Relaxed structures from a DFT study of a Si dangling bond (backed by two Ge and one O) near the interface of HfO2/SiO2 on Si0.75Ge0.25(001) strained to Si

They can include metastable forms and reference structures, such as a clean host or a free molecule. Learned potentials proposed many of the starting structures, and made any amorphous part.

A reaction's end (ClGe22H5Hf33O130Si100), relaxed in HSE06:
291
Lattice="10.8885 0 0 0 10.8885 0 1.0626 -0.3853 38.1647" pbc="T T T"
O 2.845 2.724 0.113
Si 4.037 3.83 0.25
O 8.423 8.004 0.191
Si 9.499 9.221 0.232
Si 1.575 1.738 0.341
Si 1.908 6.951 0.345
Si 3.907 9.369 0.299
Si 7.216 6.95 0.4
Si 7.499 1.808 0.519
Si 9.119 3.572 0.53
Ge 2.753 0.047 1.604
Si 8.497 0.019 1.626
Si 5.656 2.744 1.639
Si 0.214 8.09 1.566
Ge 5.571 8.198 1.55
Si 3.041 5.448 1.671
Ge 10.934 2.741 1.781
Ge 8.25 5.363 1.785
Si 4.264 1.351 2.962
Ge 1.53 4.178 3.035
Si 9.76 6.762 3.003
Si 1.48 9.485 3.021
Ge 6.983 9.6 2.956
Si 4.32 6.812 3.074
Si 9.74 1.263 3.175
Si 6.873 4.057 3.173
Si 5.586 0.017 4.382
Ge 2.904 2.707 4.385
Si 8.323 2.683 4.437
Ge 8.352 8.144 4.358
Si 2.902 8.176 4.379
Si 0.169 5.483 4.458
Si 5.611 5.473 4.511
Si 0.217 10.821 4.493
Si 1.556 1.341 5.822
Si 6.949 1.344 5.759
Si 4.226 4.1 5.788
Si 9.705 4.068 5.793
Si 1.545 6.833 5.759
Si 7.004 6.812 5.836
Si 4.264 9.527 5.78
Si 9.695 9.501 5.786
Ge 5.586 2.708 7.14
Si 2.942 0.021 7.174
Ge 8.322 -0.014 7.151
Si 11.07 2.711 7.171
Ge 2.874 5.464 7.173
Si 8.381 5.454 7.173
Ge 11.041 8.131 7.168
Si 5.629 8.177 7.179
Si 9.709 1.352 8.534
Ge 6.972 4.103 8.544
Ge 1.541 9.549 8.545
Si 4.268 1.358 8.585
Si 1.513 4.086 8.556
Si 4.288 6.802 8.552
Si 9.698 6.78 8.599
Si 6.979 9.517 8.573
Si 5.663 0.016 9.934
Si 11.01 -0.015 9.912
Si 2.923 2.778 9.901
Si 5.605 5.453 9.945
Si 8.338 8.166 9.943
Ge 8.332 2.684 9.953
Si 11.069 5.432 9.951
Ge 2.935 8.16 9.959
Si 1.527 1.38 11.127
Si 9.677 4.1 11.285
Si 1.535 6.79 11.328
Si 6.959 6.814 11.283
Si 4.348 9.549 11.287
Si 6.974 1.327 11.399
Si 4.284 4.099 11.356
Si 9.671 9.527 11.351
Ge 2.933 0.095 12.505
Ge 11.032 2.642 12.541
Si 2.958 5.524 12.7
Ge 8.307 5.463 12.689
Ge 5.661 8.177 12.745
Si 11.071 8.166 12.678
Si 8.314 -0.04 12.794
Si 5.635 2.718 12.759
Ge 1.543 4.059 13.875
Si 1.622 9.58 13.87
Si 4.264 1.317 14.072
Si 9.744 1.301 14.062
Si 9.718 6.837 14.07
Si 6.959 4.089 14.153
Si 4.218 6.898 14.184
Ge 7.015 9.506 14.345
Si 2.619 2.49 15.225
Si 10.89 5.196 15.216
Si 0.527 0.164 15.292
Si 8.684 2.953 15.31
Si 3.24 8.758 15.342
Si 5.825 5.745 15.445
Si 5.033 10.401 15.387
Si 8.236 7.818 15.626
O 1.545 1.366 15.722
O 9.786 4.088 15.771
O 7.047 6.737 15.878
H 0.762 5.8 16.329
O 3.044 3.288 16.571
O 8.152 2.189 16.652
O 11.18 10.24 16.701
H 5.27 -0.06 16.795
O 2.465 8.647 16.816
O 5.112 5.391 16.867
O 8.887 8.057 17.118
Si 1.268 9.36 17.672
Si 2.581 3.372 18.115
O 6.466 3.539 18.055
Si 7.853 2.711 18.153
O 1.062 3.976 18.23
O 10.035 5.907 18.165
Si 5.307 4.64 18.274
Si 9.783 7.494 18.357
O 11.212 8.247 18.366
O 9.219 3.468 18.63
O 2.663 1.897 18.739
O 3.819 4.206 18.78
Si 10.496 4.483 18.803
O 1.954 10.26 18.828
O 7.46 1.496 19.116
O 5.937 5.564 19.445
Si 2.054 0.749 19.677
O 9.014 7.744 19.789
O 11.44 1.256 20.048
O 6.659 10.074 20.132
Si 7.524 0.545 20.407
O 10.711 4.712 20.375
O 9.116 0.253 20.606
O 2.918 0.575 21.023
Si 6.378 5.188 20.96
Si 10.38 1.025 21.216
O 7.818 4.533 21.24
Si 9.196 7.984 21.384
Hf 5.995 8.796 21.458
O 5.274 4.165 21.594
O 6.375 6.66 21.659
O 7.063 1.21 21.794
O 3.244 5.764 21.829
O 10.358 8.941 21.77
Hf 9.706 4.458 21.987
O 4.151 8.232 22.034
O 10.027 2.409 22.057
O 9.314 6.571 22.228
O 7.851 8.557 22.2
O 2.852 3.151 22.33
O 1.557 7.71 22.31
Si 3.884 4.375 22.354
O 11.032 0.275 22.497
Si 3.016 7.194 22.53
O 5.412 10.26 22.738
Hf 3.136 1.038 22.933
O 11.274 4.804 23.306
Hf 0.698 9.238 23.289
O 2.594 9.963 23.442
Hf 7.576 6.637 23.485
Hf 6.578 0.848 23.686
O 4.891 1.938 23.733
O 1.583 1.82 23.874
O 3.838 4.607 24.007
O 6.469 5.011 23.983
Hf 10.435 1.544 24.112
O 8.852 4.866 24.105
O 8.405 1.985 24.162
O 3.349 7.218 24.201
O 5.879 7.611 24.202
Hf 1.842 3.832 24.331
Hf 4.443 9.198 24.288
O 11.46 7.832 24.819
Hf 10.424 6.035 24.886
O 8.727 7.441 24.94
O 10.643 10.613 24.896
Hf 5.042 5.92 25.148
O 6.221 10.156 25.055
O 3.714 0.332 25.227
Hf 7.496 3.61 25.174
O 11.007 3.066 25.416
O 1.377 5.487 25.608
O 6.575 1.68 25.686
Hf 4.538 2.189 25.866
O 2.715 3.007 26.045
O 5.583 4.01 26.091
Hf 2.155 7.319 26.165
O 3.71 8.775 26.185
O 6.7 6.27 26.486
O 3.754 6.032 26.663
O 8.611 9.769 26.68
O 9.792 6.001 26.763
Hf 6.827 -0.246 26.918
Hf 8.305 7.582 26.942
Hf 10.531 10.427 26.95
O 1.464 0.773 27.017
O 1.286 9.123 27.031
O 7.989 3.757 27.066
Hf 3.025 10.47 27.072
O 9.937 1.456 27.2
Hf 0.945 2.712 27.316
O 4.698 0.897 27.507
O 6.512 8.823 27.728
Hf 6.517 4.921 28.057
O 1.941 6.9 28.22
O 9.982 7.939 28.176
O 7.268 1.14 28.341
O 10.394 3.916 28.354
Hf 8.88 2.501 28.533
O 2.252 3.79 28.47
O 4.916 3.681 28.633
Hf 3.385 5.476 28.644
O 8.033 6.177 28.702
Hf 9.967 5.863 28.903
O 5.225 6.4 29.003
O 2.785 9.709 29.032
O 10.633 10.33 29.031
Hf 0.842 8.513 29.134
Hf 5.605 1.882 29.364
O 0.94 1.87 29.513
O 7.309 3.468 29.564
Hf 5.78 8.335 29.563
O 5.412 10.481 29.811
O 3.743 1.504 30.058
Hf 2.376 2.976 30.349
O 11.074 6.945 30.271
O 9.285 1.879 30.421
O 2.901 5.121 30.526
O 7.394 8.221 30.544
Hf 10.911 0.491 30.738
Hf 3.617 10.359 30.686
O 9.558 4.659 30.898
O 0.927 9.362 31.042
O 4.429 8.483 31.072
O 5.87 2.501 31.405
Hf 7.945 3.247 31.55
O 1.967 0.843 31.762
O 1.082 3.694 31.802
Si 10.605 4.503 32.107
Si 7.734 8.417 32.108
O 3.525 3.397 32.197
O 7.091 4.932 32.229
Hf 11.183 7.873 32.303
O 9.901 0.103 32.431
O 2.417 7.226 32.435
O 9.195 7.859 32.362
O 7.488 9.96 32.492
Hf 2.537 5.197 32.603
Si 4.841 2.616 32.669
O 7.836 1.715 32.784
O 11.264 5.817 32.759
O 6.533 7.596 32.926
O 3.242 9.848 32.874
O 4.266 1.14 33.05
Si 8.435 0.259 33.084
O 4.752 5.964 33.092
Si 2.765 0.482 33.154
O 9.803 3.59 33.215
Si 6.399 5.944 33.242
Hf 4.072 7.959 33.156
O 5.412 3.359 34.003
O 11.216 8.709 34.106
O 1.933 0.787 34.464
O 2.459 5.162 34.566
O 8.301 0.094 34.708
O 7.213 5.83 34.652
Si 10.026 3.443 34.871
O 3.431 7.554 34.998
O 11.541 2.893 35.231
O 8.836 2.524 35.404
O 9.676 4.917 35.41
O 9.284 7.451 35.398
O 3.504 2.525 35.502
Si 5.121 2.817 35.53
Si 10.787 8.109 35.53
O 6.245 1.636 35.612
Si 1.974 1.953 35.596
Si 8.515 6.043 35.607
Si 2.449 6.394 35.605
Si 7.838 1.28 35.699
O 11.835 6.935 35.869
Cl 5.364 9.838 36.634
H 8.11 8.922 36.666
O 5.428 3.775 36.817
O 10.844 9.15 36.805
O 1.857 1.254 37.051
O 2.808 5.8 37.082
O 7.9 5.955 37.104
O 8.126 0.853 37.216
H 7.906 9.423 37.171
H 10.657 3.625 37.369
O 3.902 7.834 38.099
